Relaxed structures: amorphous Si63Al37 oxynitride with 24% N

A learned potential made each cell by melting and quenching, and DFT then relaxed it at 0 K.

A cell of the glass, with its volume free (Al15N15O48Si24), relaxed in r2SCAN+rVV10:
102
Lattice="10.6566 0 0 0 10.6566 0 0 0 10.6566" pbc="T T T"
Al 10.034 6.924 0.125
N 2.229 10.332 0.173
Si 5.983 2.84 0.355
N 10.092 3.399 0.398
Si 10.122 1.67 0.505
Al 3.3 3.879 0.452
O 7.426 3.558 0.606
O 0.509 8.293 0.713
Si 0.529 4.682 0.803
Si 2.493 1.127 0.931
O 6.22 1.325 0.928
O 8.471 7.805 0.922
Al 7.131 6.578 1.053
Si 4.487 8.473 1.083
O 5.528 7.243 1.196
Si 7.48 0.368 1.255
O 0.872 1.606 1.44
N 4.864 3.527 1.486
O 1.924 4.296 1.467
N 8.856 1.312 1.567
O 10.412 5.792 1.823
O 2.973 8.104 1.752
O 4.928 9.853 1.764
Si 1.451 8.593 2.025
O 7.319 5.731 2.504
N 2.85 1.048 2.65
O 0.864 10 2.643
O 7.409 10.05 2.581
Si 1.193 0.889 2.93
Al 4.362 0.087 3.11
Al 8.931 2.306 3.084
Si 4.946 3.056 3.117
O 0.836 7.772 3.355
Al 0.215 6.111 3.528
O 8.899 3.957 3.59
O 5.338 1.486 3.735
Si 7.504 4.797 3.743
O 0 1.616 3.835
O 6.318 3.653 3.943
O 3.716 3.487 4.053
Si 7.935 10.232 4.094
O 4.057 9.37 4.16
N 8.036 1.328 4.48
O 1.3 5.402 4.612
N 9.518 10 4.68
O 9.796 6.941 4.915
Al 0.024 8.627 4.868
O 6.939 9.313 5.025
O 7.545 5.681 5.121
Si 9.656 1.002 5.151
O 1.516 9.617 5.258
Al 6.391 2.043 5.373
Si 3.115 9.157 5.377
Si 3.528 3.413 5.682
O 2.086 2.66 5.921
Al 2.277 5.925 5.883
Si 8.885 6.019 5.947
O 2.894 7.665 6.083
O 3.604 4.921 6.201
N 10.067 1.976 6.44
O 6.114 0.52 6.529
N 4.765 2.59 6.521
O 3.385 10.275 6.518
O 7.258 2.992 6.631
O 9.544 4.756 6.606
Si 6.714 9.673 6.593
O 10.614 8.736 6.821
Si 0.986 2.312 7.079
Al 1.492 9.976 7.129
Al 4.452 0.885 7.211
Al 8.907 3.218 7.162
O 8.571 6.983 7.353
O 5.62 8.842 7.411
O 8.147 9.599 7.367
O 1.674 6.077 7.629
O 1.358 0.903 7.742
Si 9.3 8.52 7.729
Al 5.958 3.56 7.784
O 6.618 5.22 7.991
Al 2.738 7.458 7.999
O 0.955 3.564 8.133
O 4.32 6.902 8.373
N 2.008 9.03 8.638
O 4.072 0.48 8.817
Si 7.566 6.208 8.765
Si 5.323 8.057 8.847
O 8.609 3.223 8.866
Si 1.536 4.932 8.868
O 5.639 3.014 9.439
N 6.924 7.681 9.372
N 9.623 8.495 9.382
Si 3.262 9.96 9.549
O 2.971 4.658 9.556
N 0.552 5.657 10.046
Al 0.631 9.618 10.042
O 10.338 0.502 10.087
N 4.458 8.856 10.058
N 8.386 5.688 10.171
Si 8.109 8.663 10.215
Si 8.653 3.968 10.276
O 3.053 2.228 10.643
O 7.58 10.113 10.568

A cell of the glass, with its volume free (Al15N15O48Si24), relaxed in r2SCAN+rVV10:
102
Lattice="10.8865 0 0 0 10.8865 0 0 0 10.8865" pbc="T T T"
O 0.579 0.637 0.362
Si 4.899 8.441 0.411
O 4.253 10.001 0.444
O 7.893 6.167 0.475
Al 1.237 10.023 0.796
O 8.084 2.281 0.907
O 1.502 5.13 1.031
Al 4.772 3.979 1.116
O 10.642 8.934 1.069
N 8.03 8.903 1.724
O 5.971 4.952 1.797
Si 7.457 5.471 1.823
O 5.46 7.966 1.864
O 3.512 4.198 2.278
Si 9.594 9.036 2.326
N 2.05 9.719 2.321
Si 8.187 2.742 2.432
O 8.479 4.351 2.39
Si 2.334 5.275 2.439
O 2.4 6.852 2.7
Si 6.842 8.199 2.721
O 9.958 10.446 2.952
O 9.444 2.031 3.089
O 7.393 6.593 3.138
O 6.816 2.284 3.187
O 10.304 7.918 3.306
Al 1.487 8.219 3.368
O 0.962 1.291 3.65
Si 2.087 10.827 3.572
Si 10.184 0.848 3.875
O 1.662 4.712 3.94
O 3.472 0.625 4.052
O 6.698 8.881 4.146
Al 1.145 2.987 4.585
O 1.493 9.746 4.651
Si 6.632 2.544 4.813
O 10.45 3.504 4.913
Al 7.413 5.765 4.886
Al 10.13 7.297 4.978
O 5.043 2.5 5.105
N 7.509 3.967 5.089
N 1.137 7.247 5.093
Si 2.005 5.785 5.257
O 3.594 5.985 5.293
Si 3.738 1.58 5.375
N 9.896 0.572 5.464
O 2.471 2.549 5.554
N 9.174 5.801 5.634
O 7.309 1.371 5.704
Si 9.153 4.026 5.726
Al 7.122 8.616 5.833
N 6.418 6.785 6.047
O 3.61 8.661 5.957
Al 4.594 7.122 6.086
N 9.01 8.43 6.112
Al 1.731 8.746 6.069
Si 8.744 1.299 6.507
O 1.536 5.047 6.631
Al 9.944 10.003 6.72
N 3.857 0.556 6.762
O 5.916 9.463 6.801
Si 4.359 9.809 7.004
N 9.123 2.927 7.082
Al 9.099 6.892 7.195
N 0.677 9.452 7.305
O 8.789 0.139 7.632
Al 6.334 6.161 7.886
O 10.621 6.477 7.852
O 4.74 6.984 7.942
Si 1.158 5.819 8.028
Si 3.583 1.26 8.343
O 2.256 6.98 8.337
O 3.915 2.86 8.388
O 7.942 6.582 8.5
N 3.538 9.316 8.451
O 5.831 4.68 8.617
Al 1.755 9.967 8.605
Si 9.222 2.94 8.793
Si 3.599 7.692 8.897
N 2.088 0.846 8.992
O 4.905 0.652 9.146
O 7.817 2.202 9.243
O 1.325 4.789 9.247
O 10.536 2.127 9.302
Si 4.861 3.696 9.406
O 9.254 4.372 9.482
O 9.172 9.289 9.885
Si 0.989 1.616 10.042
Al 8.889 5.955 9.955
O 1.111 9.115 10.079
N 6.128 8.896 10.181
Si 5.383 10.462 10.208
O 10.3 6.913 10.328
Si 10.469 8.471 10.354
O 3.739 4.539 10.45
O 3.859 7.443 10.508
Si 7.033 2.001 10.618
Si 2.046 4.357 10.6
N 5.578 2.877 10.733
O 6.794 0.326 10.8
O 1.821 2.799 10.799
Al 7.73 9.48 10.832

A cell of the glass, with its volume free (Al15N15O48Si24), relaxed in r2SCAN+rVV10:
102
Lattice="10.9843 0 0 0 10.9843 0 0 0 10.9843" pbc="T T T"
Al 1.829 5.345 0.081
Si 4.775 5.3 0.071
Si 7.318 7.176 0.08
Si 6.392 1.623 0.183
O 0.571 6.479 0.151
O 0.441 9.306 0.275
O 5.681 6.69 0.476
Si 10.735 7.772 0.494
O 2.578 0.584 0.596
Al 1.634 2.154 1.239
N 7.532 8 1.544
Al 1.477 10.224 1.454
N 4.587 4.515 1.602
O 2.476 8.749 1.586
O 6.514 1.287 1.729
O 0.531 0.866 1.844
O 2.386 5.982 1.882
O 10.109 7.888 1.971
Al 5.992 7.248 2.158
Si 3.102 4.565 2.437
Si 2.829 7.529 2.538
N 2.166 3.209 2.661
Si 8.72 8.41 2.692
O 6.687 5.825 2.997
N 4.49 7.709 2.992
Si 5.848 0.769 3.079
O 8.788 10.016 3.145
O 5.741 10.099 3.153
O 4.391 1.355 3.346
Al 5.387 4.624 3.262
O 0.885 9.881 3.311
Al 0.13 0.509 3.559
O 3.659 5.08 3.918
Si 4.795 9.064 3.976
O 7.073 1.116 4.082
N 2.04 7.561 4.081
Si 1.752 2.744 4.243
N 8.477 7.579 4.184
O 3.379 9.948 4.226
Si 8.373 0.187 4.291
O 1.689 1.092 4.28
Si 7.801 6.049 4.308
N 9.673 1.253 4.416
O 5.833 3.494 4.468
Si 1.86 9.197 4.46
O 0.382 3.466 4.616
N 8.434 4.457 4.57
Al 3.581 0.864 4.822
Al 9.693 3.087 4.839
Al 2.741 6.204 5.079
O 2.923 2.704 5.405
Si 6.933 4.19 5.411
N 5.516 8.663 5.49
N 6.61 5.884 5.589
O 10.234 9.409 5.629
O 7.695 10.203 5.55
Al 8.707 8.612 5.748
N 5.028 0.547 5.995
O 1.682 9.698 5.981
O 1.803 5.096 6.057
O 3.988 6.481 6.194
Si 5.479 7.034 6.25
Si 6.04 10.178 6.253
O 7.215 3.054 6.591
O 9.873 3.55 6.706
Al 3.03 3.9 6.747
Si 0.274 9.783 6.835
Al 5.478 2.109 6.942
Al 0.384 4.639 7.095
O 4.631 3.583 7.161
O 0.064 0.375 7.301
N 8.469 7.916 7.406
Si 8.551 3.124 7.603
O 5.852 7.244 7.804
N 6.43 9.856 7.899
O 8.769 1.6 8.004
O 1.723 3.738 8.021
O 10.659 5.855 7.999
Si 7.052 8.265 8.221
N 0.218 8.801 8.167
Al 10.011 7.398 8.283
Si 10.194 1.02 8.526
O 5.954 1.495 8.454
O 8.17 4.161 8.752
Si 5.932 0.006 9.056
O 0.026 2.274 9.13
O 2.664 1.644 9.229
Si 1.532 2.815 9.389
O 4.392 10.66 9.627
O 9.866 0.022 9.715
Al 10.607 9.498 9.689
O 7.139 8.147 9.828
O 5.757 4.636 9.953
Si 7.336 4.328 10.129
O 9.727 7.936 10.164
Si 3.631 0.92 10.328
O 6.831 0.247 10.403
O 3.384 5.704 10.393
O 7.977 5.684 10.82
O 4.785 1.916 10.909
O 7.373 2.914 10.922
N 1.594 3.507 10.927

A cell of the glass, with its volume free (Al15N15O48Si24), relaxed in r2SCAN+rVV10:
102
Lattice="10.9923 0 0 0 10.9923 0 0 0 10.9923" pbc="T T T"
N 8.961 0.339 0.002
N 6.618 5.429 0.043
O 3.491 10.268 0.049
O 8.508 3.138 0.087
N 5.434 8.19 0.144
O 3.761 4.257 0.636
Si 9.446 9.836 0.707
Si 8.466 1.719 0.905
Si 2.192 4.075 0.933
N 8.351 8.438 0.866
O 1.544 5.601 1.119
Si 9.406 7.051 1.095
O 6.877 1.574 1.245
Si 6.637 8.531 1.315
O 1.679 10.883 1.545
Si 6.966 5.715 1.712
O 8.581 5.806 1.764
O 6.383 10.035 1.796
Al 3.514 10.792 1.768
O 9.325 1.952 2.239
O 10.648 7.228 2.16
O 9.918 10.1 2.237
Si 6.233 0.574 2.33
O 1.798 3.231 2.283
O 6.448 7.178 2.281
O 4.65 0.945 2.38
O 6.308 4.466 2.445
Si 1 6.406 2.477
O 3.724 9.393 2.729
Al 0.463 10.616 2.775
O 2.056 7.489 2.989
O 0.907 5.268 3.629
Al 9.058 1.119 3.716
Si 1.923 4.008 3.747
Al 5.148 4.476 3.666
N 7.206 0.683 3.759
O 3.473 4.361 3.829
Si 2.757 8.703 3.781
O 10.732 0.572 4.069
O 1.543 9.836 4.119
O 6.243 9.153 4.412
O 5.524 5.995 4.616
O 6.039 3.646 5.041
Al 5.354 7.781 4.959
O 3.61 8.168 5.04
Si 6.786 10.519 5.024
O 1.441 3.262 5.123
O 8.732 1.947 5.292
Al 6.912 2.09 5.42
Al 0.477 10.614 5.373
N 5.844 0.651 5.9
O 8.171 10.315 5.904
Si 5.905 5.084 5.959
O 10.599 9.316 5.999
O 3.251 1.659 6.064
Si 1.801 2.233 6.302
N 0.544 1.097 6.491
Al 9.849 2.152 6.618
O 8.52 7.856 6.635
Si 4.398 0.645 6.744
N 5.665 7.681 6.741
Si 9.175 9.323 6.736
O 9.652 3.871 6.765
N 7.304 5.508 6.766
O 3.675 10.212 6.829
O 4.598 4.829 6.858
Al 4.028 8.492 7.245
O 7.191 2.88 7.258
Si 7.176 7.212 7.285
Si 8.245 4.266 7.418
O 3.034 6.976 7.527
O 1.499 2.706 8.016
Si 3.873 5.733 7.995
O 4.731 1.589 8.074
N 9.444 9.925 8.337
Al 0.524 1.107 8.352
O 9.825 1.636 8.388
Si 6.207 2.097 8.514
O 0.569 8.122 8.57
O 3.133 4.507 8.84
O 7.1 0.837 8.858
O 7.386 7.342 8.872
O 4.282 8.843 8.922
N 0.6 5.3 8.954
Si 1.628 4.007 9.096
N 8.609 4.65 9.055
Al 8.708 0.403 9.18
Si 10.816 9.4 9.15
O 4.865 6 9.287
O 1.065 10.731 9.269
Si 10.031 5.395 9.527
N 6.103 3.342 9.636
Al 6.169 6.984 9.992
Al 0.933 7.107 9.953
Si 7.485 4.099 10.274
Al 4.935 4.53 10.396
Si 4.002 8.786 10.456
O 1.546 3.334 10.592
N 10.187 6.552 10.663
O 2.37 8.149 10.668
N 10.84 9.27 10.859
Al 1.615 9.939 10.952
